Relaxed structures from a DFT study of interstitial H near the interface of Al2O3 on Si(001)

They can include metastable forms and reference structures, such as a clean host or a free molecule. Learned potentials proposed many of the starting structures, and made any amorphous part.

A periodic cell (Al108H9O186Si208, charge -1), relaxed in HSE06:
511
Lattice="10.8885 10.8885 0 -10.8885 10.8885 0 0.0498 0.3116 31.9149" pbc="T T T"
O 1.421 4.228 0.092
O -6.88 7.093 0.145
O 1.46 15.129 0.083
O 4.043 7.054 0.176
Si 0.221 5.297 0.547
Si -5.79 5.935 0.547
Si -4.917 10.443 0.518
Si 6.003 10.419 0.507
Si 0.211 16.141 0.537
Si -2.521 2.586 0.56
Si 5.123 5.878 0.559
Si -0.142 11.41 0.617
Si -0.202 0.456 0.697
Si 2.537 3.185 0.746
Si 3.05 8.229 0.722
Si -3.162 8.813 0.676
Si 7.725 8.757 0.677
Si -3.133 13.962 0.696
Si 2.56 14.067 0.734
Si -7.888 8.236 0.752
H -4.108 15.073 1.02
Si -4.098 7.006 1.847
Si 1.358 6.979 1.815
Si 6.868 12.225 1.846
Si 1.346 17.823 1.826
Si -1.345 4.18 1.895
Si 6.811 6.951 1.867
Si 9.485 9.706 1.903
Si -1.388 9.794 1.856
Si -4.123 12.254 1.896
Si -1.339 14.993 1.87
Si 1.406 1.552 2.003
Si 4.085 4.336 2.02
Si -6.61 9.671 2.016
Si 4.308 9.663 2.01
Si 1.463 12.409 1.989
Si 4.106 15.238 1.994
Si -2.703 5.616 3.175
Si 0.007 8.364 3.156
Si -5.455 13.707 3.235
Si 5.518 13.733 3.163
Si -2.654 16.465 3.179
Si 0.019 19.198 3.196
Si -0.018 2.87 3.347
Si 2.681 5.674 3.32
Si -8.067 11.041 3.268
Si 2.867 11.04 3.264
Si -2.697 11.069 3.335
Si 0.014 13.722 3.316
Si 2.698 16.546 3.326
Si -5.362 8.281 3.39
Si 5.544 8.259 3.381
Si 8.198 11.032 3.365
Si -4.046 15.106 4.545
Si -4.038 4.229 4.552
Si -1.34 6.992 4.555
Si -9.488 9.67 4.57
Si 1.415 9.68 4.554
Si 4.168 12.432 4.618
Si 1.368 15.129 4.643
Si -1.345 17.847 4.588
Si -1.34 1.51 4.704
Si 1.361 4.264 4.659
Si -6.796 6.966 4.685
Si 4.094 6.964 4.681
Si 6.873 9.643 4.716
Si -4.016 9.674 4.697
Si -6.792 12.425 4.669
Si -1.332 12.403 4.69
Si 0.059 0.13 5.98
Si -2.707 2.906 5.996
Si 2.726 2.888 6.008
Si -5.405 5.568 5.958
Si 0.002 5.639 5.976
Si 5.485 5.563 5.954
Si -8.15 8.342 5.999
Si -2.657 8.307 6.01
Si 2.739 8.345 5.99
Si 8.238 8.29 6.031
Si 0.065 11.021 5.965
Si -5.414 11.052 6.009
Si 5.494 11.055 6.007
Si -2.707 13.791 5.987
Si 2.766 13.769 5.971
Si 0.02 16.504 5.983
Si 4.123 4.235 7.333
Si -1.338 4.264 7.346
Si -4.048 6.936 7.332
Si 6.835 6.927 7.341
Si 1.39 6.976 7.346
Si -1.286 9.676 7.341
Si 4.107 9.694 7.349
Si 1.408 12.393 7.331
Si -1.337 15.141 7.345
Si 4.127 15.12 7.329
Si 1.385 1.506 7.358
Si -6.783 9.688 7.358
Si 9.598 9.674 7.355
Si -4.046 12.417 7.359
Si 6.848 12.417 7.368
Si 1.392 17.856 7.351
Si 0.015 2.876 8.703
Si -2.689 5.605 8.718
Si 2.772 5.601 8.688
Si -5.409 8.31 8.694
Si 0.049 8.335 8.717
Si 5.478 8.314 8.691
Si -8.141 11.038 8.721
Si -2.655 11.042 8.691
Si 2.75 11.038 8.714
Si 8.234 11.044 8.703
Si -5.418 13.779 8.704
Si 0.03 13.757 8.687
Si 5.471 13.78 8.707
Si -2.685 16.487 8.719
Si 2.777 16.485 8.689
Si 0.052 19.219 8.721
Si 1.401 4.238 10.033
Si -4.02 9.672 10.037
Si 6.865 9.672 10.04
Si -6.771 12.406 10.042
Si 4.117 12.405 10.041
Si 1.402 15.122 10.03
Si -1.325 1.516 10.099
Si -4.045 4.238 10.068
Si -6.754 6.944 10.071
Si 4.131 6.949 10.069
Si -1.325 6.99 10.054
Si -9.496 9.681 10.099
Si 1.393 9.684 10.094
Si -1.318 12.4 10.085
Si -4.045 15.124 10.067
Si -1.326 17.876 10.056
Si -2.719 2.868 11.445
Si 2.742 2.855 11.391
Si -5.355 5.617 11.446
Si 0.044 5.621 11.37
Si -8.126 8.299 11.423
Si -2.678 8.328 11.443
Si 2.76 8.302 11.423
Si 8.21 8.328 11.443
Si -5.366 11.07 11.363
Si 5.52 11.071 11.366
Si 2.742 13.743 11.391
Si -2.712 13.753 11.437
Si -5.355 16.507 11.441
Si 0.045 16.507 11.368
Si 0.029 0.147 11.48
Si 0.029 11.035 11.476
Si -1.348 4.298 12.704
Si -6.702 9.691 12.67
Si 4.184 9.691 12.672
Si -6.728 15.074 12.692
Si 4.16 15.071 12.694
Si -1.348 15.184 12.701
Si 1.404 1.524 12.815
Si 1.381 6.94 12.781
Si -4.059 12.379 12.831
Si 1.403 12.412 12.813
Si 6.826 12.38 12.835
Si 1.381 17.826 12.78
Si -3.985 6.969 12.854
Si -1.366 9.69 12.85
Si 9.521 9.689 12.852
Si -3.987 17.857 12.853
Si 2.823 5.525 14.007
Si 2.823 16.412 14.008
Si -0.05 2.948 14.057
Si -5.362 8.426 14.103
Si 5.526 8.426 14.103
Si -8.026 10.995 14.059
Si 2.86 10.996 14.061
Si -0.05 13.836 14.056
Si -2.608 5.575 14.225
Si -0.01 8.282 14.164
Si -5.437 13.761 14.165
Si 5.448 13.76 14.169
Si -2.608 16.463 14.222
Si -0.01 19.17 14.163
Si -2.739 11.044 14.271
Si 8.148 11.044 14.273
Si -6.733 6.97 15.259
Si 4.155 6.97 15.26
Si 1.442 4.194 15.357
Si -9.442 9.671 15.357
Si 1.445 9.672 15.359
Si 1.441 15.081 15.358
Si -1.392 1.66 15.517
Si -1.391 12.549 15.515
Si -4.049 15.089 15.526
Si 6.839 15.089 15.528
Si -6.785 12.371 15.552
Si 4.101 12.37 15.555
Si -1.287 6.946 15.678
Si -4.118 9.691 15.708
Si 6.769 9.691 15.71
Si -1.287 17.833 15.677
Si 0.468 0.606 16.393
Si 0.466 11.494 16.396
Si -5.187 5.908 16.641
Si 5.701 5.906 16.64
Si 2.677 8.135 16.614
Si -8.732 13.177 16.558
Si 2.155 13.177 16.561
Si 2.677 19.023 16.614
Si 0.521 5.807 16.754
Si 0.521 16.696 16.755
Si -2.91 8.109 17.018
Si -2.931 13.619 17.04
Si 7.956 13.618 17.042
Si -2.911 18.996 17.02
O 1.571 7.02 17.146
Si -5.288 11.328 17.085
Si 5.598 11.327 17.087
O 1.571 17.909 17.145
O -4.035 6.92 17.275
O -4.035 17.807 17.276
O -3.918 12.276 17.503
O 6.969 12.275 17.504
H 0.158 0.316 17.822
H 4.926 5.35 17.765
O -7.299 8.712 17.799
O 3.589 8.713 17.799
H 0.154 11.203 17.824
H 4.926 16.241 17.766
O 2.178 2.359 18.22
O 0.441 5.045 18.202
O 2.179 13.249 18.222
O 0.441 15.936 18.204
O -2.364 8.758 18.385
O 8.523 8.757 18.387
O -2.602 3.347 18.47
O -2.601 14.237 18.468
O -5.688 11.27 18.719
O 5.199 11.27 18.722
Al 1.061 3.627 19.245
Al 1.062 14.517 19.248
O -9.402 10.035 19.285
O 1.488 10.036 19.286
Al -9.278 11.743 19.279
Al 1.612 11.745 19.282
Al -3.86 11.777 19.402
Al 7.027 11.776 19.405
Al -7.158 8.263 19.456
Al 3.731 8.264 19.456
O 2.497 4.666 19.605
O -5.46 7.604 19.618
O 5.428 7.606 19.617
O -2.103 11.494 19.602
O 8.784 11.494 19.603
O 2.497 15.556 19.608
O 0.344 2.051 19.679
O 0.344 12.941 19.679
Al 1.159 6.045 19.752
O -5.481 15.591 19.825
O 5.406 15.589 19.827
Al 1.158 16.935 19.753
O -2.971 5.608 19.862
Al -2.241 9.63 19.927
Al 8.646 9.63 19.929
O -2.97 16.498 19.862
O 2.244 7.474 19.995
O 2.244 18.364 19.998
Al -3.249 3.771 20.145
Al -4.631 6.147 20.054
O -0.198 7.202 20.093
Al -3.247 14.661 20.143
Al -4.631 17.037 20.052
O -0.198 18.093 20.095
O -3.977 10.161 20.299
O 6.909 10.16 20.301
O -4.304 13.186 20.306
O 6.583 13.184 20.309
Al 0.856 8.78 20.353
Al -6.442 11.102 20.403
Al 4.446 11.102 20.407
Al 0.855 19.67 20.356
O -7.987 11.944 20.493
O 2.903 11.947 20.495
Al -1.054 1.594 20.627
Al 3.904 4.423 20.582
O 0.271 4.674 20.566
Al -1.054 12.484 20.626
Al 3.903 15.313 20.587
O 0.27 15.566 20.568
Al -1.766 6.625 20.703
O -6.6 9.408 20.683
O 4.288 9.408 20.685
Al -1.766 17.515 20.705
O -0.721 9.619 20.805
O -0.722 20.51 20.808
Al -4.862 8.72 20.962
Al 6.026 8.719 20.966
O -2.81 8.101 21.079
O -2.809 18.992 21.082
O -1.816 3.124 21.155
O -1.817 14.013 21.154
O -6.749 13.915 21.629
O 4.141 13.918 21.635
O -4.769 6.6 21.799
O 6.119 6.603 21.797
O -5.647 11.616 21.909
O 5.238 11.617 21.913
O -0.269 0.922 22.037
O 3.418 5.491 22.009
O -0.269 11.81 22.034
O 3.416 16.382 22.013
Al -0.444 4.432 22.141
O 1.379 9.199 22.108
Al -8.073 12.789 22.052
Al 2.816 12.793 22.053
Al -5.028 13.382 22.06
Al 5.859 13.382 22.065
O -3.951 14.938 22.051
O 6.937 14.937 22.051
Al -0.439 15.322 22.145
O 1.377 20.09 22.112
O -1.798 5.683 22.228
O -1.796 16.573 22.229
O 1.534 3.111 22.368
O 1.534 14.005 22.366
Al -0.242 10.027 22.514
Al -0.247 20.917 22.518
O -4.666 9.133 22.726
O 6.22 9.137 22.73
Al 4.665 6.458 22.759
Al 4.665 17.348 22.762
Al -2.679 8.434 22.885
Al 8.21 8.439 22.888
Al -4.213 10.925 22.905
Al 6.672 10.928 22.909
O -3.514 12.552 22.898
O 7.374 12.552 22.899
Al -2.555 3.114 22.962
Al 2.18 4.636 22.972
O 0.729 5.599 23.044
Al -2.554 14.003 22.961
Al 2.183 15.525 22.98
Al -3.66 5.567 23.101
Al -3.656 16.456 23.1
O 0.731 16.489 23.053
O -0.889 8.293 23.176
O 8.354 10.211 23.247
O -0.889 19.186 23.178
O -6.897 7.962 23.255
O 3.99 7.958 23.254
O -2.535 10.205 23.251
O -8.711 11.769 23.319
O 2.176 11.774 23.319
O -0.81 3.161 23.43
Al -8.454 8.765 23.405
Al 2.434 8.761 23.403
O -0.808 14.047 23.428
Al 0.435 1.798 23.503
Al 0.436 12.684 23.502
Al 0.023 6.981 23.942
Al 0.027 17.878 23.945
O -3.23 7.141 23.958
O -5.585 13.609 23.962
O 5.309 13.609 23.971
O -5.393 16.443 23.988
O 5.494 16.445 23.99
O -3.231 18.033 23.955
O -0.135 10.813 24.233
O -0.142 21.708 24.24
O -2.921 4.341 24.302
Al -5.9 9.17 24.274
Al 4.984 9.174 24.274
O -2.913 15.234 24.3
O 2.997 4.127 24.424
O 3.006 15.004 24.424
O -5.155 10.819 24.484
O 5.737 10.823 24.493
O 1.474 7.83 24.564
O 1.477 18.726 24.569
O -7.681 9.751 24.716
O 3.21 9.757 24.7
Al -6.131 15.078 24.7
Al 4.763 15.079 24.711
Al -1.741 10.456 24.835
Al 9.133 10.479 24.836
Al -8.736 11.329 25.08
Al 2.151 11.325 25.08
Al -5.802 12.302 25.083
Al 5.085 12.304 25.096
O 1.058 2.053 25.279
O -0.616 6.127 25.344
O 1.056 12.94 25.278
O -0.62 17.048 25.352
Al -2.007 5.051 25.59
Al 7.403 7.672 25.648
O -5.166 8.287 25.64
O 5.713 8.284 25.64
Al -1.995 15.947 25.588
Al -3.477 7.674 25.652
O -2.305 9.02 25.695
O 8.551 9.043 25.689
O -7.432 12.454 25.677
O 3.453 12.451 25.685
Al 2.341 3.144 25.847
Al 2.333 14.036 25.851
Al 2 8.425 26.194
O -2.344 11.452 26.18
O 8.544 11.486 26.183
Al 2.018 19.326 26.194
O -3.149 6.09 26.441
O -9.434 10.224 26.439
O 1.444 10.205 26.426
O -3.153 16.976 26.433
O -6.39 15.211 26.471
O 4.511 15.227 26.483
O 1.869 15.794 26.542
O 1.866 4.885 26.574
O -5.008 12.877 26.561
O 5.879 12.896 26.573
O -1.012 4.207 26.807
O 3.473 7.427 26.751
O -0.977 15.108 26.786
O 3.487 18.321 26.755
Al 0.291 5.725 26.908
Al 0.3 16.628 26.91
Al 3.416 5.692 27.062
Al 3.407 16.585 27.06
O 0.798 7.496 27.156
Al -3.523 12.242 27.176
Al 7.358 12.25 27.19
O 0.815 18.411 27.169
Al -5.681 8.109 27.419
Al 5.194 8.103 27.415
Al 8.231 9.749 27.353
Al -2.638 9.753 27.355
O -3.621 8.283 27.657
O 7.262 8.274 27.661
Al -6.144 13.739 27.677
O -8.132 13.755 27.719
O 2.759 13.776 27.723
Al 4.737 13.753 27.693
Al -10.464 10.849 27.757
Al 0.441 10.847 27.767
O -0.946 20.606 27.931
Al -1.207 2.971 28.002
O -0.932 9.712 27.952
Al -1.168 13.846 27.96
O -2.891 13.548 28.104
O 5.66 6.532 28.243
Al -3.256 6.584 28.167
O -3.815 10.882 28.231
O 7.061 10.876 28.222
O 7.972 13.527 28.183
Al -3.26 17.464 28.16
O -0.26 1.513 28.337
O -5.209 6.544 28.266
O -0.227 12.403 28.315
O -6.175 9.425 28.379
O 4.709 9.42 28.377
O -1.442 6.885 28.537
Al -0.229 8.121 28.466
O -1.436 17.761 28.51
Al -0.241 19.014 28.463
O 0.52 5.215 28.672
O 0.554 16.141 28.672
Al 1.92 4.187 28.821
O 3.34 5.256 28.83
O -6.444 12.237 28.782
O 4.441 12.245 28.789
O 3.342 16.161 28.835
O -9.08 10.944 28.949
O 1.85 10.92 28.915
O -5.251 14.66 28.922
Al 1.923 15.083 28.86
Al -8.17 12.428 28.954
Al 2.705 12.432 28.952
O 5.621 14.669 28.963
Al -5.416 10.748 29.139
Al 5.459 10.748 29.134
O -2.911 5.218 29.286
O -2.926 16.119 29.296
Al 5.028 5.381 29.407
Al 5.02 16.293 29.422
Al -3.555 14.503 29.486
Al 7.303 14.523 29.538
Al -1.061 5.407 29.621
O -0.965 14.426 29.61
Al -1.055 16.284 29.604
O -0.975 3.508 29.684
O 0.639 8.554 29.83
O 1.661 2.706 29.873
O 1.671 13.597 29.881
O 0.55 19.505 29.859
Al -0.016 2.083 30.183
Al -0.029 13.016 30.245
Al 1.456 9.911 30.364
Al -9.494 9.95 30.393
O 5.724 10.906 30.85
O -5.216 10.899 30.862
O 0.462 11.244 31.019
O -5.395 16.444 31.03
O 5.516 16.472 31.043
O -10.485 11.34 31.05
O -3.337 13.917 31.059
O -0.594 5.999 31.175
H -2.723 8.736 31.202
H 8.212 8.698 31.214
O 7.544 14.06 31.164
O -0.58 16.878 31.16
O -8.311 9.596 31.541
O 2.691 9.555 31.464
H -7.511 13.743 31.578
H 3.419 13.762 31.562
O -1.098 2.002 31.9
O -0.807 13.028 31.867
